Relaxed structures: Cmc21 Sr2Nb2O7(010) on Fm-3m RbH(100)

3 cells of Sr2Nb2O7(010) on 4 of RbH(100), with [001] along [001]; the film is strained by +4.3% and +0.3% in the plane and −1.3% along its normal. The learned potential PET-MAD placed the film on the substrate, for up to three pairs of terminations. DFT then relaxed up to 6 Å on each side of the interface, with the rest of the substrate held and the rest of the film rigid, and the same atoms of each slab alone.

The interface (28 H, 24 Nb, 84 O, 28 Rb and 24 Sr atoms), relaxed in r2SCAN+rVV10:
188
Lattice="4.2148 4.2148 0 -8.4297 8.4297 0 0 0 60.48" pbc="T T F"
Rb -0.001 4.213 7.832
Rb 4.214 4.214 7.832
Rb -4.216 8.428 7.832
Rb -0.001 8.428 7.832
H 2.102 2.103 7.906
H -2.113 6.318 7.906
H 2.102 6.318 7.906
H -2.113 10.533 7.906
H -0.002 0.002 10.797
Rb -2.098 2.116 10.812
Rb 2.117 2.116 10.812
H -4.217 4.217 10.797
H -0.002 4.217 10.797
Rb -6.313 6.331 10.812
Rb -2.098 6.331 10.812
H -4.217 8.431 10.797
Rb 0 0 13.792
H -2.107 2.107 13.792
H 2.107 2.107 13.792
Rb -4.215 4.215 13.792
Rb 0 4.215 13.792
H -6.322 6.322 13.792
H -2.107 6.322 13.792
Rb -4.215 8.43 13.792
H 0 0 16.773
Rb -2.107 2.107 16.773
Rb 2.107 2.107 16.773
H -4.215 4.215 16.773
H 0 4.215 16.773
Rb -6.322 6.322 16.773
Rb -2.107 6.322 16.773
H -4.215 8.43 16.773
Rb 0 0 19.753
H -2.107 2.107 19.753
H 2.107 2.107 19.753
Rb -4.215 4.215 19.753
Rb 0 4.215 19.753
H -6.322 6.322 19.753
H -2.107 6.322 19.753
Rb -4.215 8.43 19.753
H -0.005 4.195 22.594
Rb 2.099 6.31 22.605
Rb -2.138 10.493 22.7
Rb 2.125 2.131 22.779
H -4.201 4.245 22.775
Rb -2.072 6.328 22.812
H -8.389 8.434 22.781
H -4.26 8.383 22.843
H 2.073 6.251 25.324
Rb -0.013 4.117 25.44
H -2.232 10.397 25.501
Rb -4.394 8.32 25.82
Rb -4.181 4.241 25.91
Rb -8.387 8.444 25.931
H 1.989 2.39 26.205
H -1.73 6.114 26.197
O -0.869 3.219 28.2
O -3.817 6.15 28.284
O -6.374 8.709 28.281
O 1.287 5.378 28.574
Sr -1.352 5.676 28.634
O -1.555 8.245 28.645
O -4.278 10.963 28.64
Sr 1.579 2.744 28.663
Sr -4.045 8.472 29.292
Nb -1.819 2.274 29.455
Nb -7.416 7.88 29.547
Nb -4.638 5.105 29.552
O -0.207 1.046 29.812
O -3.039 3.888 29.815
O -5.85 6.672 30.052
O -0.295 3.78 30.905
O -3.038 6.612 30.89
O -5.909 9.486 30.89
O 1.786 5.875 31.397
O -0.989 8.681 31.468
O -3.839 11.529 31.465
Nb 0.52 4.609 32.297
Nb -2.259 7.412 32.338
Nb -5.108 10.263 32.339
Sr -0.237 1.099 32.501
Sr -2.998 3.858 32.504
O -3.555 8.961 32.515
O 2.074 3.364 32.604
O -0.724 6.157 32.6
Sr -5.868 6.66 32.578
O -0.477 3.598 33.647
O -3.287 6.407 33.647
O -6.097 9.217 33.647
O 1.624 5.708 34.133
O -1.185 8.518 34.133
O -3.995 11.328 34.133
O -0.043 1.24 35.196
Sr 1.876 3.175 35.225
O -2.853 4.05 35.196
Sr -0.934 5.985 35.225
O -5.662 6.859 35.196
Sr -3.744 8.795 35.225
Nb -1.613 2.519 35.468
Nb -4.423 5.329 35.468
Nb -7.233 8.139 35.468
O -0.305 3.782 36.329
O -3.115 6.592 36.329
O -5.924 9.401 36.329
O 1.825 5.911 36.892
O -0.985 8.721 36.892
O -3.795 11.53 36.892
O 1.94 3.224 37.852
O -0.87 6.034 37.852
O -3.68 8.844 37.852
Nb 0.351 4.466 38.178
Nb -2.459 7.276 38.178
Nb -5.269 10.086 38.178
O -0.719 3.382 39.165
O -3.529 6.192 39.165
O -6.339 9.002 39.165
Sr -0.511 0.791 39.286
Sr -3.321 3.601 39.286
Sr -6.131 6.411 39.286
O 1.238 5.337 39.571
O -1.572 8.147 39.571
O -4.382 10.957 39.571
O 0.534 1.821 41.365
O -2.276 4.631 41.365
O -5.086 7.441 41.365
Sr 0.191 4.297 41.645
Sr -2.619 7.107 41.645
Sr -5.429 9.917 41.645
O 2.794 4.078 41.771
O -0.016 6.888 41.771
O -2.826 9.698 41.771
Nb -0.35 0.944 42.758
Nb -3.16 3.754 42.758
Nb -5.97 6.564 42.758
O -1.574 2.518 43.083
O -4.384 5.328 43.083
O -7.194 8.138 43.083
O 1.118 2.401 44.047
O -1.692 5.211 44.047
O -4.502 8.021 44.047
O 3.209 4.483 44.608
O 0.399 7.293 44.608
O -2.411 10.103 44.608
Nb 1.896 3.225 45.469
Nb -0.914 6.035 45.469
Nb -3.724 8.845 45.469
Sr -1.635 2.472 45.71
O 0.661 4.753 45.74
Sr -4.445 5.282 45.71
O -2.149 7.562 45.74
Sr -7.255 8.092 45.71
O -4.959 10.372 45.74
O 0.928 2.193 46.805
O -1.882 5.003 46.805
O -4.692 7.812 46.805
O 3.029 4.303 47.292
O 0.219 7.113 47.292
O -2.59 9.923 47.292
O -1.442 2.648 48.356
Sr 0.47 4.577 48.417
O -4.252 5.458 48.356
Sr -2.34 7.387 48.417
O -7.062 8.268 48.356
Sr -5.15 10.197 48.417
Nb -0.179 1.111 48.613
Nb -2.989 3.921 48.613
Nb -5.799 6.731 48.613
O 1.095 2.384 49.484
O -1.715 5.194 49.484
O -4.525 8.004 49.484
O 3.261 4.545 50.063
O 0.451 7.355 50.063
O -2.359 10.164 50.063
O 0.439 4.538 51.043
O -2.371 7.348 51.043
O -5.181 10.157 51.043
Nb 1.636 2.928 51.442
Nb -1.174 5.738 51.442
Nb -3.984 8.548 51.442
Sr -2.048 2.059 51.992
Sr -4.858 4.869 51.992
Sr -7.667 7.679 51.992
O 0.52 1.81 52.307
O -2.289 4.619 52.307
O -5.099 7.429 52.307
O 2.599 3.888 52.669
O -0.211 6.698 52.669
O -3.021 9.508 52.669

The strained slab of Cmc21 Sr2Nb2O7(010) alone (24 Nb, 84 O and 24 Sr atoms), relaxed in r2SCAN+rVV10:
132
Lattice="4.2148 4.2148 0 -8.4297 8.4297 0 0 0 38.4" pbc="T T F"
O -0.902 3.185 7
O -3.712 5.995 7.001
O -6.522 8.805 7
O 1.244 5.329 7.362
O -1.566 8.139 7.362
O -4.376 10.949 7.362
Sr 1.486 2.763 7.657
Sr -1.324 5.573 7.657
Sr -4.134 8.383 7.657
Nb -1.857 2.228 8.235
Nb -4.667 5.038 8.235
Nb -7.477 7.848 8.235
O -0.25 1.026 8.631
O -3.06 3.836 8.631
O -5.87 6.646 8.631
O -0.257 3.828 9.617
O -3.066 6.638 9.617
O -5.876 9.447 9.617
O 1.799 5.884 10.18
O -1.011 8.694 10.18
O -3.82 11.504 10.18
Nb 0.53 4.619 11.061
Nb -2.28 7.429 11.061
Nb -5.09 10.239 11.061
Sr -0.224 1.059 11.256
O 2.078 3.349 11.313
Sr -3.034 3.869 11.256
O -0.731 6.159 11.313
Sr -5.844 6.679 11.256
O -3.542 8.969 11.313
O -0.474 3.595 12.378
O -3.284 6.405 12.378
O -6.094 9.214 12.378
O 1.628 5.706 12.864
O -1.182 8.515 12.864
O -3.992 11.325 12.864
O -0.039 1.237 13.927
O -2.849 4.047 13.927
O -5.659 6.856 13.927
Sr 1.879 3.172 13.957
Sr -0.93 5.982 13.957
Sr -3.74 8.792 13.957
Nb -1.61 2.516 14.199
Nb -4.42 5.326 14.199
Nb -7.23 8.136 14.199
O -0.301 3.779 15.06
O -3.111 6.589 15.06
O -5.921 9.399 15.06
O 1.828 5.908 15.624
O -0.982 8.718 15.624
O -3.792 11.528 15.624
O 1.943 3.221 16.584
O -0.867 6.031 16.584
O -3.677 8.841 16.584
Nb 0.354 4.463 16.909
Nb -2.456 7.273 16.909
Nb -5.266 10.083 16.909
O -0.716 3.379 17.897
O -3.526 6.189 17.897
O -6.336 8.999 17.897
Sr -0.508 0.788 18.017
Sr -3.318 3.598 18.017
Sr -6.128 6.408 18.017
O 1.242 5.334 18.303
O -1.568 8.144 18.303
O -4.378 10.954 18.303
O 0.537 1.818 20.097
O -2.272 4.628 20.097
O -5.082 7.438 20.097
Sr 0.194 4.294 20.377
Sr -2.615 7.104 20.377
Sr -5.425 9.914 20.377
O 2.797 4.075 20.502
O -0.013 6.885 20.502
O -2.823 9.695 20.502
Nb -0.346 0.941 21.489
Nb -3.156 3.751 21.489
Nb -5.966 6.561 21.489
O -1.571 2.515 21.814
O -4.381 5.325 21.814
O -7.191 8.135 21.814
O 1.121 2.398 22.778
O -1.688 5.208 22.778
O -4.498 8.018 22.778
O 3.212 4.481 23.339
O 0.402 7.29 23.339
O -2.407 10.1 23.339
Nb 1.899 3.222 24.201
Nb -0.911 6.032 24.201
Nb -3.72 8.842 24.201
Sr -1.632 2.469 24.442
Sr -4.442 5.279 24.442
Sr -7.252 8.089 24.442
O 0.664 4.75 24.471
O -2.146 7.559 24.471
O -4.956 10.369 24.471
O 0.931 2.19 25.537
O -1.879 5 25.537
O -4.689 7.809 25.537
O 3.033 4.301 26.023
O 0.223 7.111 26.023
O -2.587 9.92 26.023
O -1.439 2.646 27.087
Sr 0.473 4.574 27.149
O -4.249 5.455 27.087
Sr -2.337 7.384 27.149
O -7.059 8.265 27.087
Sr -5.147 10.194 27.149
Nb -0.176 1.108 27.345
Nb -2.986 3.918 27.345
Nb -5.796 6.728 27.345
O 1.099 2.381 28.216
O -1.711 5.191 28.216
O -4.521 8.001 28.216
O 3.264 4.542 28.794
O 0.455 7.352 28.794
O -2.355 10.162 28.794
O 0.442 4.535 29.774
O -2.368 7.345 29.774
O -5.178 10.155 29.774
Nb 1.639 2.925 30.173
Nb -1.171 5.735 30.173
Nb -3.981 8.545 30.173
Sr -2.044 2.056 30.723
Sr -4.854 4.866 30.723
Sr -7.664 7.676 30.723
O 0.524 1.807 31.038
O -2.286 4.617 31.038
O -5.096 7.426 31.038
O 2.602 3.885 31.4
O -0.208 6.695 31.4
O -3.018 9.505 31.4
